Relaxed point defects in SnGe4O10 (P-1)

Each is one defect in a periodic cell, named by the atoms that it adds and removes. Nearby atoms may have rearranged, and its site needn't be the most stable one. Unless it was free, the lattice is the bulk crystal's, which may come from another functional.

Sb in place of one Ge atom (Ge63O160SbSn16, charge +1), relaxed in r2SCAN:
240
Lattice="9.0442 -10.7226 0.0345 13.4379 5.3007 -0.0571 -0.1017 8.007 12.2485" pbc="T T T"
Ge 13.408 5.262 -0.057
Sb 11.273 -8.057 0.016
Ge 4.526 -5.357 0.018
Ge 13.533 -5.353 -0.003
Ge 17.993 -5.407 -0.012
Ge 8.976 -5.344 0.021
Ge 6.751 -2.696 -0.001
Ge 11.241 -2.707 -0.01
Ge 15.742 -2.714 -0.019
Ge 8.976 -0.036 -0.021
Ge 13.471 -0.046 -0.03
Ge 6.718 2.653 -0.024
O 12.575 -1.55 0.643
O 17.075 -1.558 0.634
O 12.533 3.782 0.624
O 8.144 -6.891 0.674
O 12.645 -6.86 0.704
O 17.089 -6.905 0.663
O 21.154 -4.253 0.743
O 3.596 -1.516 0.66
O 8.08 -1.536 0.654
O 7.633 1.14 0.747
O 12.13 1.122 0.738
O 16.627 1.115 0.73
O 7.67 -4.2 0.791
O 12.172 -4.221 0.766
O 16.663 -4.228 0.757
O 3.163 1.121 0.804
O 9.92 -5.407 1.647
O 18.885 -5.415 1.64
O 14.358 -0.053 1.624
O 18.853 -0.062 1.616
O 5.379 -0.028 1.64
O 9.864 -0.04 1.632
O 14.329 5.293 1.597
O 14.405 -5.386 1.655
O 5.979 -2.764 1.715
O 10.47 -2.795 1.707
O 14.972 -2.796 1.698
O 19.469 -2.81 1.686
O 14.937 2.548 1.67
O 5.941 2.574 1.691
O 10.438 2.554 1.678
O 10.475 -8.147 1.804
Ge 20.219 -4.357 2.444
Ge 6.715 1.033 2.449
Ge 11.205 1.016 2.436
Ge 15.695 1.002 2.426
Sn 8.935 3.7 2.441
Sn 13.429 3.681 2.437
Sn 8.962 -6.96 2.529
Sn 13.533 -6.979 2.536
Ge 6.727 -4.294 2.491
Ge 11.243 -4.325 2.469
Ge 15.743 -4.331 2.46
Sn 13.458 -1.662 2.46
Sn 17.956 -1.671 2.45
Sn 4.471 -1.631 2.48
Sn 8.967 -1.646 2.472
Ge 2.215 1.026 2.525
O 7.469 -0.495 3.236
O 11.96 -0.513 3.223
O 16.457 -0.524 3.213
O 17.03 2.045 3.244
O 12.547 2.056 3.25
O 11.939 4.842 3.194
O 7.441 4.852 3.209
O 11.997 -5.86 3.253
O 7.486 -5.823 3.272
O 8.084 -3.271 3.288
O 12.582 -3.291 3.278
O 17.08 -3.299 3.269
O 21.557 -3.313 3.264
O 2.984 -0.487 3.268
O 3.565 2.1 3.273
O 8.05 2.077 3.26
O 10.277 0.923 4.14
O 14.768 0.906 4.13
O 19.247 0.902 4.132
O 14.731 6.25 4.13
O 10.25 6.273 4.112
O 10.305 -4.428 4.166
O 14.803 -4.439 4.161
O 5.781 0.937 4.151
O 9.822 3.589 4.245
O 14.311 3.57 4.244
O 9.88 -7.1 4.311
O 9.85 -1.76 4.277
O 14.343 -1.775 4.266
O 18.836 -1.783 4.258
O 5.354 -1.741 4.287
O 5.343 3.6 4.291
Ge 8.968 -3.269 4.948
Ge 13.465 -3.285 4.937
Ge 17.963 -3.296 4.927
Ge 11.172 -0.563 4.937
Ge 15.664 -0.579 4.925
Ge 20.14 -0.582 4.935
Ge 6.679 -0.547 4.95
Ge 17.91 2.049 4.904
Ge 4.448 2.085 4.94
Ge 8.941 2.078 4.914
Ge 13.433 2.056 4.907
Ge 6.667 4.808 4.934
Ge 11.143 4.788 4.904
Ge 15.627 4.758 4.926
Ge 13.388 7.416 4.896
Ge 11.205 -5.905 4.974
O 7.581 -2.102 5.643
O 12.078 -2.116 5.636
O 16.576 -2.129 5.622
O 21.055 -2.135 5.624
O 12.56 0.563 5.64
O 17.042 0.55 5.635
O 12.052 3.238 5.601
O 16.533 3.216 5.613
O 3.066 3.263 5.634
O 7.566 3.252 5.625
O 8.046 5.931 5.626
O 12.525 5.917 5.62
O 8.097 -4.764 5.683
O 12.592 -4.78 5.672
O 3.573 0.594 5.673
O 8.066 0.584 5.651
O 14.279 7.353 6.548
O 9.853 -3.328 6.608
O 14.348 -3.344 6.597
O 14.828 -0.672 6.6
O 19.307 -0.677 6.602
O 5.835 -0.637 6.62
O 10.335 -0.649 6.612
O 5.334 2.03 6.595
O 9.828 2.02 6.573
O 14.314 2 6.569
O 18.792 1.985 6.562
O 1.323 4.73 6.61
O 5.821 4.716 6.602
O 10.305 4.7 6.576
O 14.787 4.678 6.588
O 9.796 7.366 6.553
Ge 8.98 -4.823 7.343
Ge 6.734 -2.194 7.312
Ge 11.24 -2.203 7.306
Ge 15.742 -2.225 7.289
Ge 4.46 0.537 7.332
Ge 8.953 0.529 7.305
Ge 13.451 0.501 7.293
Ge 17.919 0.49 7.296
Ge 15.696 3.128 7.285
Ge 2.229 3.178 7.309
Ge 6.722 3.161 7.295
Ge 11.211 3.158 7.262
Ge 4.433 5.883 7.297
Ge 8.929 5.867 7.284
Ge 13.406 5.86 7.282
Ge 11.175 8.495 7.264
O 12.527 4.345 7.945
O 17.018 4.326 7.944
O 12.496 9.69 7.923
O 8.057 -0.985 7.954
O 12.564 -1.006 7.969
O 17.046 -1.024 7.965
O 3.551 4.375 7.968
O 8.047 4.357 7.958
O 7.642 -3.669 8.119
O 12.141 -3.68 8.114
O 16.588 1.643 8.077
O 3.124 1.692 8.106
O 7.62 1.677 8.094
O 12.108 1.666 8.059
O 7.591 7.014 8.056
O 12.07 7.009 8.059
O 9.808 5.871 8.945
O 14.292 5.859 8.939
O 14.958 -2.285 9.008
O 10.448 -2.248 9.027
O 5.351 0.538 8.986
O 9.836 0.515 8.972
O 14.326 0.507 8.959
O 18.802 0.492 8.955
O 5.932 3.109 9.009
O 10.416 3.102 8.978
O 14.9 3.075 8.995
O 19.398 3.064 8.979
O 0.819 5.905 8.968
O 5.316 5.886 8.958
O 10.382 8.441 8.976
O 14.879 8.429 8.966
Sn 8.912 -1.129 9.744
Ge 11.185 1.589 9.721
Sn 17.904 4.215 9.748
Sn 8.882 9.587 9.739
Sn 13.381 9.577 9.729
Sn 13.482 -1.146 9.751
Ge 20.139 1.524 9.763
Ge 6.686 1.581 9.796
Ge 15.664 1.551 9.78
Sn 8.929 4.247 9.764
Sn 13.409 4.235 9.752
Sn 4.434 4.26 9.774
Ge 2.158 6.939 9.776
Ge 6.673 6.909 9.755
Ge 11.143 6.915 9.763
Ge 15.634 6.899 9.753
O 11.969 0.04 10.476
O 16.413 0.003 10.537
O 2.931 5.41 10.539
O 7.421 5.379 10.53
O 11.901 5.368 10.519
O 16.402 5.361 10.51
O 11.866 10.711 10.49
O 7.46 0.041 10.554
O 8.021 2.644 10.605
O 12.51 2.623 10.592
O 16.999 2.607 10.583
O 21.477 2.579 10.569
O 3.536 2.655 10.614
O 3.48 8.022 10.598
O 7.985 7.978 10.573
O 12.481 7.968 10.565
O 10.237 1.495 11.442
O 14.729 1.447 11.48
O 19.22 1.42 11.466
O 5.767 1.475 11.498
O 1.227 6.835 11.479
O 5.73 6.815 11.454
O 10.212 6.801 11.459
O 14.71 6.794 11.451
O 14.264 9.465 11.546
O 9.8 -1.248 11.576
O 9.804 4.131 11.585
O 14.306 4.134 11.565
O 18.794 4.097 11.56
O 5.321 4.15 11.591
O 5.255 9.507 11.571
O 9.763 9.473 11.555
Ge 4.424 7.959 12.224
Ge 11.097 10.63 12.207
Ge 15.597 10.623 12.198
Ge 6.682 -0.038 12.269

One O vacancy (Ge32O79Sn8, charge +2), loosely relaxed in r2SCAN:
119
Lattice="-8.9479 -5.3159 0.0472 -9.0121 5.3765 -0.0073 0.0696 -2.6608 -12.2757" pbc="T T T"
Ge -8.939 2.709 -12.28
O -9.848 -4.117 -11.661
O -14.308 -4.105 -11.567
O -5.347 -4.14 -11.591
O -9.851 1.225 -11.599
O -10.236 -1.455 -11.488
O -5.757 -1.477 -11.485
O -14.745 -1.426 -11.466
O -10.203 -6.782 -11.426
O -8.033 -2.664 -10.608
O -3.565 -2.664 -10.595
O -17.007 -2.601 -10.567
O -12.499 -2.638 -10.585
O -11.877 -5.361 -10.496
O -7.416 -5.362 -10.473
O -7.447 -0.053 -10.548
O -11.935 -0.028 -10.546
Sn -9.006 -4.276 -9.903
Sn -4.456 -4.3 -9.798
Sn -13.435 -4.244 -9.764
Ge -15.664 -1.566 -9.788
Ge -11.162 -1.565 -9.802
Ge -6.69 -1.597 -9.807
Ge -2.229 -1.627 -9.829
Sn -8.954 1.091 -9.798
O -5.998 -3.178 -8.984
O -14.93 -3.083 -8.975
O -10.336 -3.09 -8.978
O -5.334 -0.569 -8.962
O -14.317 -0.547 -8.972
O -9.828 -0.526 -8.97
O -10.427 2.282 -9.009
O -9.729 -5.818 -8.893
O -12.078 -1.667 -8.099
O -7.627 -1.729 -8.084
O -3.083 -1.663 -8.096
O -12.492 -4.321 -7.973
O -16.599 -1.583 -8.047
O -12.599 1.009 -7.986
O -8.071 0.991 -7.981
Ge -11.188 -3.129 -7.286
Ge -13.436 -0.533 -7.325
Ge -8.967 -0.508 -7.305
Ge -4.4 -0.475 -7.312
Ge -11.282 2.159 -7.319
Ge -6.746 2.18 -7.307
Ge -9.041 -6.061 -7.223
Ge -6.539 -2.993 -7.211
O -5.895 -4.706 -6.673
O -10.209 -4.688 -6.609
O -14.314 -2.004 -6.577
O -9.833 -2.003 -6.577
O -5.239 -1.968 -6.559
O -10.358 0.633 -6.616
O -5.82 0.641 -6.622
O -9.906 3.23 -6.547
O -7.61 -3.291 -5.741
O -12.575 -0.562 -5.662
O -8.045 -0.593 -5.669
O -3.511 -0.577 -5.662
O -8.057 -5.952 -5.645
O -12.021 -3.248 -5.626
O -12.101 2.1 -5.637
O -7.593 2.091 -5.645
Ge -11.104 -4.769 -4.889
Ge -6.661 -4.802 -4.94
Ge -13.433 -2.056 -4.912
Ge -8.959 -2.054 -4.921
Ge -4.391 -2.057 -4.884
Ge -11.184 0.56 -4.933
Ge -6.67 0.55 -4.945
Ge -8.97 3.245 -4.897
O -9.795 -3.586 -4.256
O -5.351 -3.578 -4.291
O -9.859 1.745 -4.263
O -5.358 1.749 -4.295
O -14.776 -0.9 -4.151
O -5.757 -0.925 -4.155
O -1.279 -0.952 -4.147
O -10.284 -0.922 -4.146
O -12.547 -2.062 -3.266
O -8.024 -2.091 -3.301
O -8.073 3.26 -3.277
O -7.455 -4.856 -3.228
O -3.547 -2.098 -3.247
O -11.987 0.502 -3.236
O -7.477 0.486 -3.244
O -2.976 0.48 -3.238
Ge -6.711 -1.032 -2.457
Sn -8.969 1.641 -2.463
Sn -4.481 1.631 -2.484
Sn -13.479 1.651 -2.47
Sn -8.924 -3.686 -2.434
Ge -15.695 -0.999 -2.426
Ge -11.221 -1.018 -2.441
Ge -2.216 -1.037 -2.434
O -10.456 -2.565 -1.699
O -5.957 -2.572 -1.697
O -10.461 2.799 -1.696
O -5.977 2.778 -1.714
O -9.884 0.044 -1.646
O -5.387 0.026 -1.645
O -0.891 0.03 -1.638
O -14.378 0.062 -1.618
O -12.16 -1.139 -0.753
O -7.66 -1.148 -0.762
O -7.682 4.205 -0.772
O -3.161 -1.154 -0.747
O -8.073 1.532 -0.657
O -3.606 1.507 -0.656
O -8.059 -3.802 -0.604
O -12.578 1.547 -0.649
Ge -11.242 -2.65 0.01
Ge -6.723 -2.647 0.017
Ge -13.464 0.049 0.027
Ge -8.979 0.049 -0.014
Ge -4.503 0.006 0.003
Ge -11.245 2.711 0.006
Ge -6.751 2.7 -0.001

One O vacancy (Ge32O79Sn8, charge +1, atomic moments summing to 0.7 μB), loosely relaxed in r2SCAN:
119
Lattice="-8.9479 -5.3159 0.0472 -9.0121 5.3765 -0.0073 0.0696 -2.6608 -12.2757" pbc="T T T"
Ge -8.917 -2.648 -12.25
Ge -11.128 -5.296 -12.227
O -14.31 -4.11 -11.577
O -5.335 -4.14 -11.595
O -9.845 1.21 -11.608
O -10.219 -6.817 -11.457
O -9.794 -4.144 -11.54
O -10.242 -1.465 -11.484
O -5.747 -1.468 -11.491
O -14.731 -1.44 -11.48
O -3.557 -2.667 -10.6
O -17.003 -2.614 -10.581
O -12.509 -2.636 -10.586
O -8.011 -2.646 -10.599
O -7.444 -0.043 -10.552
O -11.916 -5.385 -10.517
O -7.401 -5.388 -10.504
O -11.936 -0.034 -10.549
Sn -4.446 -4.293 -9.794
Sn -13.427 -4.25 -9.771
Ge -15.656 -1.572 -9.797
Ge -11.168 -1.574 -9.799
Ge -6.684 -1.587 -9.813
Ge -2.219 -1.622 -9.828
Sn -8.959 1.092 -9.799
Sn -8.89 -4.249 -9.714
O -9.815 -5.884 -8.953
O -5.98 -3.163 -8.992
O -14.914 -3.091 -8.987
O -10.388 -3.088 -8.977
O -5.347 -0.562 -8.965
O -14.316 -0.539 -8.974
O -9.83 -0.531 -8.972
O -10.454 2.246 -9.023
O -12.094 -1.655 -8.089
O -7.63 -1.719 -8.087
O -3.118 -1.683 -8.098
O -16.588 -1.617 -8.077
O -12.515 -4.323 -7.967
O -12.594 1.014 -7.976
O -8.068 0.985 -7.987
Ge -8.986 -5.953 -7.291
Ge -11.208 -3.125 -7.284
Ge -13.438 -0.522 -7.322
Ge -8.968 -0.507 -7.307
Ge -4.417 -0.492 -7.319
Ge -11.264 2.186 -7.318
Ge -6.746 2.183 -7.32
Ge -6.578 -3.025 -7.232
O -5.887 -4.707 -6.664
O -10.261 -4.673 -6.601
O -14.318 -1.997 -6.573
O -9.841 -1.995 -6.572
O -5.274 -1.979 -6.561
O -5.826 0.643 -6.62
O -10.348 0.651 -6.612
O -9.878 3.295 -6.593
O -7.611 -3.284 -5.722
O -12.575 -0.551 -5.653
O -8.05 -0.588 -5.666
O -3.538 -0.579 -5.663
O -7.594 2.094 -5.653
O -8.047 -5.936 -5.649
O -12.041 -3.233 -5.617
O -12.088 2.116 -5.636
Ge -11.118 -4.77 -4.9
Ge -6.668 -4.806 -4.942
Ge -13.433 -2.053 -4.909
Ge -8.959 -2.055 -4.92
Ge -4.409 -2.062 -4.895
Ge -11.18 0.568 -4.932
Ge -6.674 0.556 -4.945
Ge -8.976 3.26 -4.933
O -5.349 -3.585 -4.29
O -9.856 1.755 -4.268
O -5.361 1.754 -4.284
O -9.809 -3.579 -4.249
O -1.289 -0.951 -4.159
O -5.765 -0.924 -4.152
O -14.772 -0.899 -4.147
O -10.278 -0.915 -4.138
O -12.54 -2.056 -3.256
O -8.025 -2.09 -3.298
O -3.555 -2.098 -3.254
O -8.08 3.263 -3.292
O -7.452 -4.854 -3.226
O -11.978 0.507 -3.229
O -7.481 0.486 -3.243
O -2.981 0.479 -3.244
Sn -13.479 1.649 -2.47
Sn -8.965 1.642 -2.457
Sn -4.472 1.638 -2.475
Sn -8.925 -3.687 -2.435
Ge -15.701 -1.005 -2.43
Ge -11.211 -1.015 -2.429
Ge -6.712 -1.03 -2.45
Ge -2.218 -1.042 -2.445
O -10.431 -2.55 -1.672
O -5.954 -2.574 -1.696
O -0.886 0.019 -1.655
O -10.465 2.793 -1.703
O -5.985 2.771 -1.721
O -14.368 0.049 -1.627
O -9.878 0.039 -1.627
O -5.383 0.029 -1.644
O -7.659 -1.156 -0.76
O -3.157 -1.158 -0.755
O -7.688 4.197 -0.783
O -12.133 -1.132 -0.733
O -12.574 1.543 -0.655
O -3.586 1.515 -0.661
O -8.049 -3.817 -0.617
O -8.078 1.516 -0.647
Ge -6.723 -2.651 0.022
Ge -13.463 0.044 0.026
Ge -4.49 0.015 0.004
Ge -11.243 2.704 0.005
Ge -6.756 2.693 -0.005
Ge -9.015 5.368 -0.009

One Ge vacancy (Ge31O80Sn8, charge -4), loosely relaxed in r2SCAN:
119
Lattice="-8.9479 -5.3159 0.0472 -9.0121 5.3765 -0.0073 0.0696 -2.6608 -12.2757" pbc="T T T"
Ge -11.141 -5.286 -12.226
Ge -4.421 -2.674 -12.247
Ge -13.419 -2.604 -12.214
O -5.304 -4.092 -11.664
O -14.267 -4.185 -11.584
O -9.854 -4.099 -11.564
O -9.853 1.226 -11.619
O -5.761 -1.453 -11.49
O -10.202 -1.439 -11.482
O -10.232 -6.793 -11.436
O -14.575 -1.572 -11.342
O -12.383 -2.726 -10.6
O -3.511 -2.677 -10.57
O -17.013 -2.645 -10.582
O -8.041 -2.625 -10.594
O -11.935 -5.389 -10.509
O -11.918 -0.061 -10.544
O -7.448 -0.042 -10.539
O -7.337 -5.398 -10.369
Sn -4.551 -4.372 -9.9
Ge -15.639 -1.558 -9.895
Sn -8.844 -4.329 -9.821
Sn -13.427 -4.231 -9.756
Ge -11.132 -1.609 -9.805
Ge -6.685 -1.609 -9.817
Ge -2.213 -1.61 -9.81
Sn -8.964 1.09 -9.807
O -14.92 -3.108 -8.978
O -10.339 -3.112 -8.985
O -5.925 -3.115 -8.995
O -5.346 -0.552 -8.978
O -9.835 -0.527 -8.962
O -10.42 2.259 -9.008
O -9.85 -5.862 -8.917
O -14.298 -0.574 -8.919
O -16.606 -1.667 -8.05
O -12.068 -1.687 -8.085
O -7.607 -1.668 -8.082
O -3.121 -1.693 -8.086
O -12.574 0.999 -8.04
O -8.085 0.984 -7.981
O -12.52 -4.353 -7.95
O -8.084 -4.332 -7.915
Ge -8.903 -5.892 -7.302
Ge -11.176 -3.173 -7.306
Ge -6.729 -3.176 -7.303
Ge -13.414 -0.506 -7.325
Ge -8.946 -0.527 -7.31
Ge -4.456 -0.55 -7.325
Ge -11.266 2.172 -7.339
Ge -6.762 2.196 -7.332
O -10.29 -4.698 -6.562
O -5.815 -4.721 -6.605
O -14.299 -2.012 -6.576
O -9.822 -2.022 -6.569
O -5.336 -2.036 -6.594
O -10.35 0.638 -6.61
O -5.844 0.633 -6.63
O -9.865 3.318 -6.603
O -12.557 -0.565 -5.658
O -8.081 -0.576 -5.652
O -3.566 -0.589 -5.673
O -12.089 2.111 -5.665
O -8.031 -5.927 -5.627
O -12.029 -3.226 -5.618
O -7.552 -3.243 -5.617
O -7.587 2.095 -5.647
Ge -8.975 3.277 -4.95
Ge -11.113 -4.76 -4.888
Ge -6.638 -4.786 -4.919
Ge -13.433 -2.06 -4.918
Ge -8.966 -2.083 -4.902
Ge -4.463 -2.07 -4.919
Ge -6.67 0.533 -4.945
Ge -11.203 0.586 -4.922
O -5.283 -3.63 -4.305
O -5.347 1.745 -4.296
O -9.859 1.765 -4.279
O -9.805 -3.587 -4.188
O -1.297 -0.955 -4.182
O -5.773 -0.92 -4.179
O -14.772 -0.918 -4.147
O -10.311 -0.901 -4.143
O -12.545 -2.06 -3.266
O -3.518 -2.101 -3.303
O -8.08 -2.012 -3.31
O -7.459 0.521 -3.251
O -3.011 0.471 -3.267
O -8.084 3.281 -3.298
O -7.442 -4.849 -3.226
O -12.039 0.525 -3.243
Ge -2.205 -1.037 -2.459
Sn -8.951 1.644 -2.473
Sn -4.468 1.639 -2.469
Ge -15.693 -0.978 -2.412
Ge -11.248 -0.977 -2.422
Sn -13.534 1.741 -2.407
Sn -8.815 -3.589 -2.322
Ge -6.74 -1.026 -2.332
O -6.031 -2.564 -1.853
O -10.461 -2.525 -1.684
O -0.907 0.031 -1.698
O -10.443 2.803 -1.72
O -5.983 2.77 -1.737
O -14.338 0.038 -1.635
O -9.997 0.14 -1.628
O -5.365 0.058 -1.646
O -7.805 -1.015 -0.887
O -3.135 -1.169 -0.786
O -7.671 4.183 -0.786
O -12.177 -1.148 -0.746
O -12.525 1.513 -0.663
O -3.578 1.504 -0.656
O -8.061 -3.869 -0.557
O -8.113 1.598 -0.644
Ge -8.944 -5.287 0.026
Ge -8.96 0.018 -0.015
Ge -11.237 2.7 -0.002
Ge -6.751 2.695 0

One Ge vacancy (Ge31O80Sn8, charge -3, atomic moments summing to 0.8 μB), loosely relaxed in r2SCAN:
119
Lattice="-8.9479 -5.3159 0.0472 -9.0121 5.3765 -0.0073 0.0696 -2.6608 -12.2757" pbc="T T T"
Ge -4.418 -2.663 -12.251
Ge -11.139 -5.289 -12.229
Ge -13.411 -2.618 -12.229
O -5.312 -4.097 -11.67
O -14.271 -4.175 -11.583
O -9.845 -4.104 -11.572
O -9.85 1.22 -11.616
O -5.759 -1.456 -11.49
O -10.213 -1.442 -11.482
O -10.229 -6.796 -11.442
O -14.59 -1.561 -11.343
O -12.418 -2.7 -10.597
O -3.516 -2.671 -10.577
O -17.01 -2.643 -10.582
O -8.035 -2.631 -10.598
O -11.928 -5.383 -10.512
O -11.924 -0.053 -10.546
O -7.45 -0.043 -10.543
O -7.349 -5.405 -10.398
Sn -4.537 -4.352 -9.89
Ge -15.656 -1.563 -9.858
Sn -8.86 -4.318 -9.816
Sn -13.425 -4.236 -9.755
Ge -11.141 -1.599 -9.8
Ge -6.686 -1.602 -9.811
Ge -2.212 -1.608 -9.808
Sn -8.963 1.09 -9.802
O -14.917 -3.106 -8.978
O -10.355 -3.11 -8.993
O -5.926 -3.114 -9.002
O -5.347 -0.551 -8.978
O -9.836 -0.528 -8.963
O -10.425 2.258 -9.012
O -9.843 -5.864 -8.923
O -14.31 -0.562 -8.931
O -16.606 -1.666 -8.055
O -12.077 -1.681 -8.087
O -7.61 -1.672 -8.085
O -3.122 -1.693 -8.089
O -12.576 1 -8.038
O -8.081 0.982 -7.981
O -12.52 -4.351 -7.95
O -8.07 -4.342 -7.931
Ge -8.909 -5.888 -7.299
Ge -11.181 -3.168 -7.303
Ge -6.725 -3.172 -7.303
Ge -13.418 -0.503 -7.324
Ge -8.947 -0.527 -7.309
Ge -4.456 -0.547 -7.324
Ge -11.265 2.175 -7.337
Ge -6.759 2.191 -7.329
O -10.288 -4.695 -6.565
O -5.811 -4.716 -6.602
O -14.302 -2.007 -6.577
O -9.823 -2.022 -6.571
O -5.337 -2.034 -6.592
O -10.349 0.639 -6.611
O -5.842 0.633 -6.628
O -9.865 3.32 -6.605
O -12.556 -0.565 -5.657
O -8.078 -0.58 -5.651
O -3.566 -0.59 -5.671
O -12.091 2.109 -5.663
O -8.03 -5.929 -5.629
O -12.03 -3.226 -5.617
O -7.556 -3.247 -5.62
O -7.589 2.095 -5.649
Ge -8.976 3.275 -4.952
Ge -11.114 -4.762 -4.891
Ge -6.642 -4.789 -4.92
Ge -13.431 -2.059 -4.919
Ge -8.961 -2.085 -4.903
Ge -4.458 -2.074 -4.922
Ge -6.673 0.537 -4.947
Ge -11.198 0.581 -4.925
O -5.297 -3.62 -4.29
O -5.35 1.747 -4.295
O -9.859 1.764 -4.278
O -9.803 -3.588 -4.189
O -1.296 -0.955 -4.18
O -5.773 -0.92 -4.173
O -14.77 -0.914 -4.144
O -10.303 -0.906 -4.141
O -12.544 -2.058 -3.264
O -3.524 -2.098 -3.299
O -8.068 -2.024 -3.297
O -7.461 0.518 -3.251
O -3.006 0.472 -3.263
O -8.083 3.28 -3.299
O -7.441 -4.85 -3.22
O -12.025 0.524 -3.237
Ge -2.207 -1.038 -2.461
Sn -8.953 1.648 -2.475
Sn -4.469 1.64 -2.474
Ge -15.693 -0.985 -2.418
Ge -11.239 -0.987 -2.428
Ge -6.723 -1.024 -2.368
Sn -13.519 1.732 -2.413
Sn -8.828 -3.61 -2.332
O -6.018 -2.56 -1.82
O -10.454 -2.532 -1.682
O -0.902 0.025 -1.691
O -10.451 2.797 -1.717
O -5.982 2.772 -1.733
O -14.344 0.044 -1.63
O -9.962 0.115 -1.631
O -5.368 0.056 -1.646
O -7.788 -1.026 -0.884
O -3.137 -1.166 -0.78
O -7.672 4.186 -0.787
O -12.166 -1.145 -0.747
O -12.534 1.517 -0.657
O -3.581 1.509 -0.659
O -8.053 -3.866 -0.55
O -8.109 1.589 -0.646
Ge -8.948 -5.3 0.031
Ge -8.967 0.03 -0.001
Ge -11.239 2.703 0
Ge -6.751 2.695 0

One Sn vacancy (Ge32O80Sn7, charge -4), loosely relaxed in r2SCAN:
119
Lattice="-8.9479 -5.3159 0.0472 -9.0121 5.3765 -0.0073 0.0696 -2.6608 -12.2757" pbc="T T T"
O -5.357 -4.153 -11.582
O -14.312 -4.107 -11.559
O -9.816 -4.111 -11.562
O -9.842 1.235 -11.63
O -10.222 -6.795 -11.459
O -5.764 -1.471 -11.49
O -10.228 -1.449 -11.472
O -14.69 -1.439 -11.441
O -3.553 -2.664 -10.612
O -17.004 -2.6 -10.609
O -12.498 -2.619 -10.571
O -8.026 -2.627 -10.58
O -7.443 -0.036 -10.557
O -11.907 -5.373 -10.541
O -7.391 -5.374 -10.494
O -11.93 -0.022 -10.534
Sn -8.918 -4.26 -9.775
Sn -4.456 -4.285 -9.796
Sn -13.398 -4.241 -9.769
Ge -15.676 -1.573 -9.805
Ge -11.155 -1.562 -9.785
Ge -6.683 -1.58 -9.798
Ge -2.201 -1.601 -9.845
Sn -8.955 1.117 -9.831
O -9.805 -5.88 -8.956
O -14.902 -3.093 -8.995
O -10.399 -3.09 -8.992
O -5.918 -3.108 -8.997
O -14.331 -0.522 -8.951
O -9.821 -0.52 -8.969
O -5.338 -0.543 -8.982
O -10.455 2.249 -9.039
O -16.6 -1.654 -8.087
O -7.6 -1.676 -8.084
O -3.118 -1.691 -8.118
O -12.092 -1.649 -8.082
O -8.034 -4.359 -7.964
O -12.52 -4.337 -7.963
O -12.569 1.008 -7.989
O -8.078 0.983 -7.999
Ge -8.926 -5.865 -7.288
Ge -6.706 -3.166 -7.272
Ge -11.183 -3.129 -7.266
Ge -13.451 -0.5 -7.295
Ge -8.946 -0.543 -7.277
Ge -4.44 -0.53 -7.314
Ge -11.238 2.194 -7.319
Ge -6.76 2.18 -7.332
O -10.311 -4.711 -6.619
O -5.81 -4.718 -6.578
O -14.315 -2.012 -6.593
O -9.811 -2.03 -6.556
O -5.312 -2.032 -6.591
O -10.337 0.641 -6.614
O -5.845 0.632 -6.637
O -9.851 3.31 -6.631
O -8.034 -5.945 -5.654
O -12.546 -0.57 -5.658
O -3.545 -0.588 -5.684
O -7.601 2.093 -5.667
O -7.54 -3.26 -5.624
O -12.083 -3.234 -5.643
O -8.063 -0.597 -5.637
O -12.069 2.108 -5.649
Ge -6.696 0.532 -4.95
Ge -6.677 -4.773 -4.851
Ge -11.059 -4.72 -4.858
Ge -13.44 -2.064 -4.913
Ge -4.416 -2.055 -4.908
Ge -11.171 0.549 -4.919
Ge -8.987 3.289 -4.941
Ge -8.931 -2.179 -4.749
O -5.279 -3.585 -4.272
O -9.848 1.747 -4.287
O -5.375 1.737 -4.305
O -9.838 -3.611 -4.231
O -1.326 -0.994 -4.205
O -14.741 -0.929 -4.165
O -5.752 -0.916 -4.165
O -10.278 -0.919 -4.134
O -12.556 -2.073 -3.269
O -3.518 -2.097 -3.265
O -3.058 0.433 -3.285
O -8.087 3.257 -3.307
O -7.414 -4.836 -3.215
O -8.025 -2.074 -3.225
O -11.965 0.484 -3.211
O -7.461 0.527 -3.237
Ge -6.777 -1.088 -2.47
Sn -8.967 1.647 -2.47
Sn -4.484 1.624 -2.487
Sn -13.449 1.673 -2.452
Ge -11.159 -1.095 -2.432
Ge -2.166 -0.991 -2.439
Ge -15.743 -0.924 -2.438
O -10.471 -2.576 -1.686
O -5.876 -2.525 -1.657
O -5.424 0.034 -1.654
O -0.929 0.018 -1.69
O -10.483 2.76 -1.712
O -5.981 2.802 -1.736
O -14.349 0.073 -1.609
O -9.87 0.056 -1.621
O -3.193 -1.183 -0.75
O -7.679 4.195 -0.792
O -12.161 -1.109 -0.713
O -7.619 -1.101 -0.711
O -3.638 1.501 -0.653
O -8.023 -3.793 -0.638
O -8.084 1.544 -0.646
O -12.555 1.554 -0.627
Ge -8.953 -5.217 -0.125
Ge -11.173 -2.664 -0.038
Ge -6.784 -2.704 -0.021
Ge -13.454 0.049 0.028
Ge -8.964 0.012 0.008
Ge -4.521 -0.017 -0.018
Ge -11.225 2.73 0.007
Ge -6.749 2.711 -0.024
